Relaxed structures: Rh(001) on Ti-ended CaTiO3(010) (orthorhombic perovskite structure)

The metal film is strained to fit the substrate, and the learned potential PET-MAD placed it. DFT then relaxed the substrate's upper half and the film's two nearest planes, with the rest of the film rigid.

The interface (16 Ca, 48 O, 36 Rh and 16 Ti atoms), relaxed in r2SCAN+rVV10:
116
Lattice="5.3505 5.4347 0 -5.3505 5.4347 0 0 0 32.6877" pbc="T T F"
O -2.329 2.584 5.5
O -0.345 5.302 5.5
O 5.005 5.302 5.5
O -2.329 8.019 5.5
Ca -0.084 2.986 5.691
Ca -2.589 5.704 5.69
Ca 2.761 5.704 5.69
Ca -0.084 8.421 5.691
O 1.079 1.613 7.121
O -3.752 4.331 7.121
O 1.599 4.331 7.121
O 1.079 7.048 7.121
Ti 0.002 0.054 7.351
Ti -2.675 2.772 7.351
Ti 2.675 2.772 7.351
Ti 0.002 5.489 7.351
O -1.079 3.801 7.67
O -1.594 6.518 7.67
O 3.757 6.518 7.67
O -1.079 9.235 7.67
Ca -0.034 2.488 9.345
O 2.278 2.814 9.313
Ca -2.64 5.206 9.345
Ca 2.71 5.206 9.345
O -4.952 5.531 9.313
O 0.398 5.531 9.313
Ca -0.034 7.923 9.345
O 2.278 8.249 9.313
O -1.118 3.857 10.911
O -1.557 6.574 10.911
O 3.794 6.574 10.911
O -1.118 9.291 10.911
Ti 0.005 5.419 11.201
Ti -2.68 8.137 11.201
Ti 2.67 8.137 11.201
Ti 0.005 10.854 11.201
O 1.117 1.579 11.523
O -3.793 4.296 11.523
O 1.558 4.296 11.523
O 1.117 7.013 11.523
O -2.255 2.61 13.117
Ca 0.049 2.94 13.126
O -0.42 5.332 13.127
O 4.939 5.328 13.12
Ca -2.73 5.66 13.123
Ca 2.632 5.658 13.129
O -2.266 8.05 13.135
Ca 0.046 8.378 13.12
O 1.123 1.573 14.718
O -3.798 4.283 14.704
O 1.552 4.29 14.739
O 1.118 7.001 14.699
Ti -2.663 2.732 14.999
Ti 5.343 5.438 15.005
Ti -0.001 5.45 14.997
Ti -2.667 8.152 15.018
O -1.119 3.855 15.331
O 3.796 6.564 15.32
O -1.124 9.289 15.339
O -1.558 6.578 15.359
Ca -0.056 2.458 16.925
Ca 2.733 5.202 16.94
O -4.921 5.542 16.916
O 0.415 5.563 16.935
O 2.264 8.227 16.902
O 2.25 2.811 16.973
Ca -2.619 5.203 16.965
Ca -0.043 7.936 16.951
O -1.15 9.351 18.447
O -1.096 3.873 18.452
O 3.813 6.616 18.479
O -1.586 6.569 18.682
Ti 0.017 5.33 18.764
Ti 2.662 8.072 18.765
Ti -0.014 10.786 18.78
Ti 2.638 2.687 18.851
O -3.693 4.388 18.951
O 0.995 7.175 19.024
O 1.06 1.65 19.104
O 1.625 4.431 19.166
Rh -1.506 6.1 20.831
Rh -3.273 4.262 20.949
Rh 0.471 7.685 20.98
Rh 1.281 1.418 21.133
Rh 1.283 5.078 21.169
Rh -0.689 3.433 21.266
Rh 3.001 6.956 21.338
Rh 3.131 3.202 21.405
Rh 4.877 5.012 21.389
Rh -0.524 1.482 23.202
Rh 1.229 3.29 23.2
Rh -0.567 5.112 23.217
Rh -0.45 8.646 23.241
Rh -2.333 3.3 23.252
Rh -4.082 5.102 23.301
Rh 3.073 5.054 23.258
Rh 1.265 6.834 23.265
Rh -2.32 6.898 23.282
Rh 1.261 1.456 25.241
Rh -0.522 3.268 25.241
Rh 3.045 3.268 25.241
Rh -2.305 5.079 25.241
Rh 1.261 5.079 25.241
Rh 4.828 5.079 25.241
Rh -0.522 6.891 25.241
Rh 3.045 6.891 25.241
Rh 1.261 8.702 25.241
Rh -0.522 1.456 27.135
Rh -2.305 3.268 27.135
Rh 1.261 3.268 27.135
Rh -4.089 5.079 27.135
Rh -0.522 5.079 27.135
Rh 3.045 5.079 27.135
Rh -2.305 6.891 27.135
Rh 1.261 6.891 27.135
Rh -0.522 8.702 27.135

The strained film alone (36 Rh atoms), relaxed in r2SCAN+rVV10:
36
Lattice="5.3505 5.4347 0 -5.3505 5.4347 0 0 0 32.6877" pbc="T T F"
Rh -3.204 4.176 21.058
Rh -1.416 5.981 21.054
Rh 0.373 7.786 21.061
Rh 1.339 1.366 21.288
Rh 3.123 3.179 21.293
Rh -0.598 3.353 21.29
Rh 4.901 4.995 21.292
Rh 1.19 5.162 21.287
Rh 2.966 6.98 21.292
Rh -0.523 1.457 23.197
Rh 1.259 3.269 23.196
Rh 3.046 5.077 23.195
Rh -2.31 3.267 23.287
Rh -4.084 5.082 23.288
Rh -0.528 5.081 23.278
Rh -2.302 6.894 23.292
Rh 1.257 6.889 23.291
Rh -0.515 8.704 23.284
Rh 1.261 1.456 25.241
Rh -0.522 3.268 25.241
Rh 3.045 3.268 25.241
Rh -2.305 5.079 25.241
Rh 1.261 5.079 25.241
Rh 4.828 5.079 25.241
Rh -0.522 6.891 25.241
Rh 3.045 6.891 25.241
Rh 1.261 8.702 25.241
Rh -0.522 1.456 27.135
Rh -2.305 3.268 27.135
Rh 1.261 3.268 27.135
Rh -4.089 5.079 27.135
Rh -0.522 5.079 27.135
Rh 3.045 5.079 27.135
Rh -2.305 6.891 27.135
Rh 1.261 6.891 27.135
Rh -0.522 8.702 27.135

The substrate's slab alone (16 Ca, 48 O and 16 Ti atoms), relaxed in r2SCAN+rVV10:
80
Lattice="5.3505 5.4347 0 -5.3505 5.4347 0 0 0 32.6877" pbc="T T F"
O -2.329 2.584 5.5
O -0.345 5.302 5.5
O 5.005 5.302 5.5
O -2.329 8.019 5.5
Ca -0.084 2.986 5.691
Ca -2.589 5.704 5.69
Ca 2.761 5.704 5.69
Ca -0.084 8.421 5.691
O 1.079 1.613 7.121
O -3.752 4.331 7.121
O 1.599 4.331 7.121
O 1.079 7.048 7.121
Ti 0.002 0.054 7.351
Ti -2.675 2.772 7.351
Ti 2.675 2.772 7.351
Ti 0.002 5.489 7.351
O -1.079 3.801 7.67
O -1.594 6.518 7.67
O 3.757 6.518 7.67
O -1.079 9.235 7.67
Ca -0.034 2.488 9.345
O 2.278 2.814 9.313
Ca -2.64 5.206 9.345
Ca 2.71 5.206 9.345
O -4.952 5.531 9.313
O 0.398 5.531 9.313
Ca -0.034 7.923 9.345
O 2.278 8.249 9.313
O -1.118 3.857 10.911
O -1.557 6.574 10.911
O 3.794 6.574 10.911
O -1.118 9.291 10.911
Ti 0.005 5.419 11.201
Ti -2.68 8.137 11.201
Ti 2.67 8.137 11.201
Ti 0.005 10.854 11.201
O 1.117 1.579 11.523
O -3.793 4.296 11.523
O 1.558 4.296 11.523
O 1.117 7.013 11.523
O -2.249 2.604 13.118
Ca 0.055 2.952 13.139
O -0.427 5.321 13.118
O 4.923 5.321 13.118
Ca -2.731 5.67 13.14
Ca 2.619 5.67 13.14
O -2.249 8.039 13.118
Ca 0.055 8.387 13.139
O 1.13 1.532 14.683
O -3.807 4.25 14.683
O 1.543 4.25 14.683
O 1.13 6.967 14.683
Ti -0.022 0.068 14.989
Ti -2.656 2.785 14.989
Ti 2.694 2.785 14.989
Ti -0.022 5.502 14.989
O -1.125 3.833 15.344
O -1.553 6.55 15.343
O 3.797 6.55 15.343
O -1.125 9.268 15.344
O 2.24 2.788 16.919
O -4.918 5.506 16.919
O 0.432 5.506 16.919
O 2.24 8.223 16.919
Ca -0.092 2.539 17.064
Ca -2.586 5.256 17.064
Ca 2.764 5.256 17.064
Ca -0.092 7.974 17.064
O -1.211 4.002 18.559
O -1.467 6.719 18.559
O 3.883 6.719 18.559
O -1.211 9.437 18.559
Ti 2.574 2.629 18.724
Ti -5.253 5.346 18.724
Ti 0.098 5.346 18.724
Ti 2.574 8.063 18.724
O 1.166 1.545 19.09
O -3.845 4.262 19.09
O 1.506 4.262 19.09
O 1.166 6.98 19.09

The strained film alone (36 Rh atoms), relaxed in r2SCAN+rVV10:
36
Lattice="5.3505 5.4347 0 -5.3505 5.4347 0 0 0 32.6877" pbc="T T F"
Rh -0.059 0.389 21.211
Rh -1.842 2.201 21.211
Rh 1.725 2.201 21.211
Rh -3.626 4.012 21.211
Rh -0.059 4.012 21.211
Rh 3.508 4.012 21.211
Rh -1.842 5.824 21.211
Rh 1.725 5.824 21.211
Rh -0.059 7.635 21.211
Rh -0.061 2.199 23.168
Rh -1.845 4.01 23.168
Rh 1.722 4.01 23.168
Rh -3.628 5.822 23.168
Rh -0.061 5.822 23.168
Rh 3.506 5.822 23.168
Rh -1.845 7.633 23.168
Rh 1.722 7.633 23.168
Rh -0.061 9.445 23.168
Rh -0.062 0.388 25.158
Rh -1.846 2.199 25.158
Rh 1.721 2.199 25.158
Rh -3.629 4.011 25.158
Rh -0.062 4.011 25.158
Rh 3.505 4.011 25.158
Rh -1.846 5.822 25.158
Rh 1.721 5.822 25.158
Rh -0.062 7.634 25.158
Rh -0.062 2.199 27.052
Rh -1.846 4.011 27.052
Rh 1.721 4.011 27.052
Rh -3.629 5.822 27.052
Rh -0.062 5.822 27.052
Rh 3.505 5.822 27.052
Rh -1.846 7.634 27.052
Rh 1.721 7.634 27.052
Rh -0.062 9.445 27.052
